Relaxed point defects in Bi2Si2O7 (C2/m)

Each is one defect in a periodic cell, named by the atoms that it adds and removes. Nearby atoms may have rearranged, and its site needn't be the most stable one. Unless it was free, the lattice is the bulk crystal's, which may come from another functional.

One interstitial Cl atom (Bi16ClO56Si16, charge -1), loosely relaxed in r2SCAN:
89
Lattice="5.4396 0 9.297 7.0934 9.2706 0.015 -7.0934 9.2706 -0.015" pbc="T T T"
Bi -3.602 11.037 0.024
Bi 3.463 11.127 0.011
Bi -0.072 2.842 0.137
Bi 3.623 7.589 0.126
Bi -0.09 12.196 0.115
O -1.883 6.075 0.963
O 1.561 1.24 1.078
O 5.299 6.194 1.093
O 1.35 7.932 1.149
O 1.341 17.115 1.141
O 0.752 4.82 1.238
O 1.589 10.63 1.156
O 4.862 12.68 1.168
O -2.082 12.771 1.181
O 0.719 14.152 1.19
O -2.843 9.221 1.255
O 4.16 9.358 1.406
Si -2.375 4.833 1.908
Si 4.781 4.901 1.966
Si 1.146 9.301 1.989
Si 1.139 18.498 1.976
O 3.188 5.19 2.258
O 3.143 14.401 2.294
O 6.66 9.43 2.392
O -0.434 9.526 2.381
Si 1.613 4.844 2.639
Si 1.54 14.16 2.615
Si -2.026 9.263 2.675
Si 5.077 9.261 2.747
O -1.425 4.763 3.236
O -5.077 9.246 3.347
O 1.29 12.739 3.344
O 1.49 3.413 3.374
O 5.582 4.821 3.392
O 2.007 9.24 3.396
O -2.258 7.884 3.492
O 4.803 7.874 3.549
O -2.503 10.593 3.495
O 1.094 6.082 3.585
O 4.708 10.563 3.642
O 1.074 15.413 3.566
Bi -0.708 12.127 4.407
Bi 6.366 12.032 4.524
Bi 2.641 16.764 4.646
Bi 2.796 1.816 4.693
Bi -0.973 6.321 4.714
Bi 2.602 7.488 4.693
Bi 2.764 11.081 4.652
Bi 6.17 6.456 4.809
O 4.168 14.597 5.384
O 4.408 3.222 5.627
O 7.778 8.073 5.668
O 0.651 10.682 5.718
O 0.729 7.995 5.779
O -0.081 13.705 5.837
O 4.16 5.874 5.881
O 3.367 9.354 5.931
O 7.619 10.715 5.867
O 4.512 12.101 5.868
O 7.008 13.735 5.874
O 10.525 9.338 6.058
Si 3.922 13.495 6.546
Si 3.937 4.445 6.61
Si 0.366 9.349 6.603
Si 7.386 9.308 6.646
O 2.341 4.194 6.913
O 2.313 13.127 6.877
O 5.801 9.109 7.02
O -1.216 9.283 6.991
Cl 2.85 15.898 7.17
Si 4.205 9.296 7.345
Si 0.73 13.565 7.262
Si 7.851 13.755 7.282
Si 4.309 0.213 7.429
O 4.739 13.728 7.944
O 4.001 1.704 8.02
O 4.761 4.477 8.029
O 0.571 5.914 7.992
O 1.233 9.345 8.004
O 8.255 9.295 8.036
O 7.547 5.643 8.13
O 3.773 7.916 8.1
O 0.185 12.279 8.133
O 3.957 10.607 8.265
O 7.375 12.523 8.25
O 11.153 8.481 8.7
Bi 5.605 6.401 9.099
Bi 5.489 15.834 9.099
Bi 1.964 7.437 9.265

One interstitial Cl atom (Bi16ClO56Si16, charge +1), loosely relaxed in r2SCAN:
89
Lattice="5.4396 0 9.297 7.0934 9.2706 0.015 -7.0934 9.2706 -0.015" pbc="T T T"
Bi -3.687 11.07 0.05
Bi 0.169 15.659 0.033
Bi 3.42 11.107 0.078
Bi -0.174 12.045 0.227
Bi -0.166 2.884 0.27
O -1.979 6.163 1.047
O 1.658 7.788 1.036
O 1.499 1.18 1.089
O 5.058 6.131 1.126
O 1.67 17.017 1.072
O -2.854 9.129 1.191
O 1.6 10.511 1.24
O 4.845 12.768 1.223
O 0.68 4.872 1.251
O 4.223 9.117 1.271
O -2.147 12.717 1.266
O 0.704 14.023 1.31
Si 1.244 9.093 1.941
Si 1.199 18.352 1.89
Si -2.427 4.898 1.993
Si 4.67 4.847 2.05
O 6.698 8.914 2.191
O -0.373 9.051 2.166
O 3.096 14.381 2.448
O 3.079 4.992 2.46
Si 5.126 9.046 2.639
Si -1.963 9.107 2.584
Si 1.463 4.866 2.684
Si 1.507 14.142 2.735
O -5.091 9.19 3.301
O 1.142 3.444 3.387
O -1.534 4.816 3.367
O 2.029 9.063 3.374
O 4.903 10.433 3.439
O -2.282 10.489 3.373
O 5.549 4.809 3.451
O -2.299 7.805 3.498
O 1.237 12.766 3.532
O 1.007 6.159 3.595
O 4.725 7.766 3.579
O 1 15.462 3.564
Bi 2.881 1.876 4.432
Bi 2.868 11.029 4.385
Bi -0.689 12.125 4.536
Bi 6.39 12.089 4.543
Bi 2.537 16.808 4.571
Bi -0.9 6.425 4.737
Bi 2.634 7.485 4.79
Bi 6.1 6.426 4.866
O 0.898 10.795 5.641
O 4.272 3.177 5.739
O 7.898 10.789 5.687
O 0.665 8.086 5.787
O 7.839 8.09 5.766
O 3.408 9.409 5.844
O 4.264 12.18 5.792
O 3.998 14.731 5.785
O 3.408 0.3 5.86
O 4.141 5.836 5.935
O -0.124 13.728 5.938
O 6.947 13.745 5.94
Si 0.412 9.512 6.528
Si 7.5 9.469 6.566
Si 3.85 4.433 6.697
O 5.881 9.5 6.84
O -1.194 9.752 6.751
Si 3.811 13.397 6.752
Cl 4.027 16.201 6.967
O 2.257 4.314 7.078
Si 4.329 0.472 7.194
Si 4.293 9.458 7.238
O 2.239 13.313 7.181
Si 0.639 13.64 7.384
Si 7.734 13.692 7.376
O 3.969 8.067 8.015
O 1.19 9.441 7.968
O 8.283 9.424 8.003
O 3.931 1.714 8.143
O 4.723 4.494 8.098
O 0.332 5.812 8.149
O 7.51 5.801 8.132
O 4.729 13.604 8.081
O 11.172 8.419 8.175
O 3.92 10.728 8.192
O 7.204 3.101 8.288
O 7.303 12.387 8.271
Bi 5.518 6.428 9.116
Bi 2.039 7.495 9.089
Bi 9.031 7.505 9.209

One interstitial Cl atom (Bi16ClO56Si16, atomic moments summing to 0.9 μB), loosely relaxed in r2SCAN:
89
Lattice="5.4396 0 9.297 7.0934 9.2706 0.015 -7.0934 9.2706 -0.015" pbc="T T T"
Bi -3.624 11.052 0.007
Bi 3.474 11.117 0.022
Bi -0.102 2.872 0.193
Bi -0.107 12.131 0.217
O -1.867 6.128 0.994
O 1.549 1.251 1.052
O 5.227 6.194 1.101
O 1.473 7.903 1.11
O 1.403 17.109 1.105
O 0.743 4.879 1.237
O 1.645 10.616 1.178
O 4.813 12.743 1.192
O -2.162 12.78 1.227
O 0.704 14.147 1.214
O -2.858 9.195 1.253
O 4.12 9.22 1.397
Si -2.398 4.893 1.939
Si 1.132 18.491 1.92
Si 4.725 4.921 2.008
Si 1.204 9.258 1.963
O 6.644 9.361 2.307
O -0.395 9.468 2.267
O 3.118 14.494 2.314
O 3.138 5.217 2.374
Si -1.975 9.239 2.642
Si 1.529 14.19 2.636
Si 1.544 4.891 2.664
Si 5.072 9.198 2.72
O -1.504 4.806 3.309
O -5.103 9.265 3.305
O 1.361 3.458 3.381
O 5.571 4.848 3.417
O 2.007 9.203 3.398
O 1.291 12.769 3.364
O -2.178 7.875 3.493
O -2.439 10.565 3.473
O 1 6.135 3.608
O 4.831 7.851 3.599
O 4.709 10.532 3.569
O 1.03 15.453 3.56
Bi -0.694 12.143 4.426
Bi 6.385 12.05 4.492
Bi 2.596 16.821 4.534
Bi 2.835 1.85 4.641
Bi 2.779 11.044 4.577
Bi 2.638 7.481 4.712
Bi -0.925 6.373 4.756
Bi 6.159 6.444 4.858
O 3.995 14.436 5.444
O 4.389 3.239 5.649
O 7.849 8.053 5.691
O 0.664 10.681 5.701
O 0.717 7.979 5.772
O 7.682 10.722 5.784
O 4.12 5.88 5.914
O 3.356 9.344 5.922
O 4.484 12.02 5.876
O -0.053 13.691 5.868
O 6.976 13.701 5.901
O 3.402 0.159 5.997
Si 3.903 4.449 6.646
Si 7.423 9.338 6.599
Si 0.358 9.351 6.584
Si 3.888 13.327 6.659
O 5.825 9.139 6.92
O -1.23 9.285 6.945
O 2.308 4.2 6.972
O 2.298 13.077 7.041
Cl 3.367 15.913 7.029
Si 4.245 9.326 7.313
Si 0.723 13.575 7.31
Si 7.8 13.706 7.322
Si 4.302 0.273 7.373
O 4.056 1.749 8.015
O 0.464 5.86 8.037
O 1.221 9.349 7.986
O 8.247 9.342 8.009
O 4.76 13.62 8.002
O 4.756 4.505 8.051
O 7.632 5.718 8.083
O 3.83 7.958 8.102
O 0.142 12.327 8.209
O 4.006 10.627 8.256
O 7.354 12.452 8.288
O 11.065 8.516 8.607
Bi 5.601 6.431 9.087
Bi 5.531 15.774 9.142
Bi 1.991 7.464 9.232
Bi 9.071 7.567 9.298
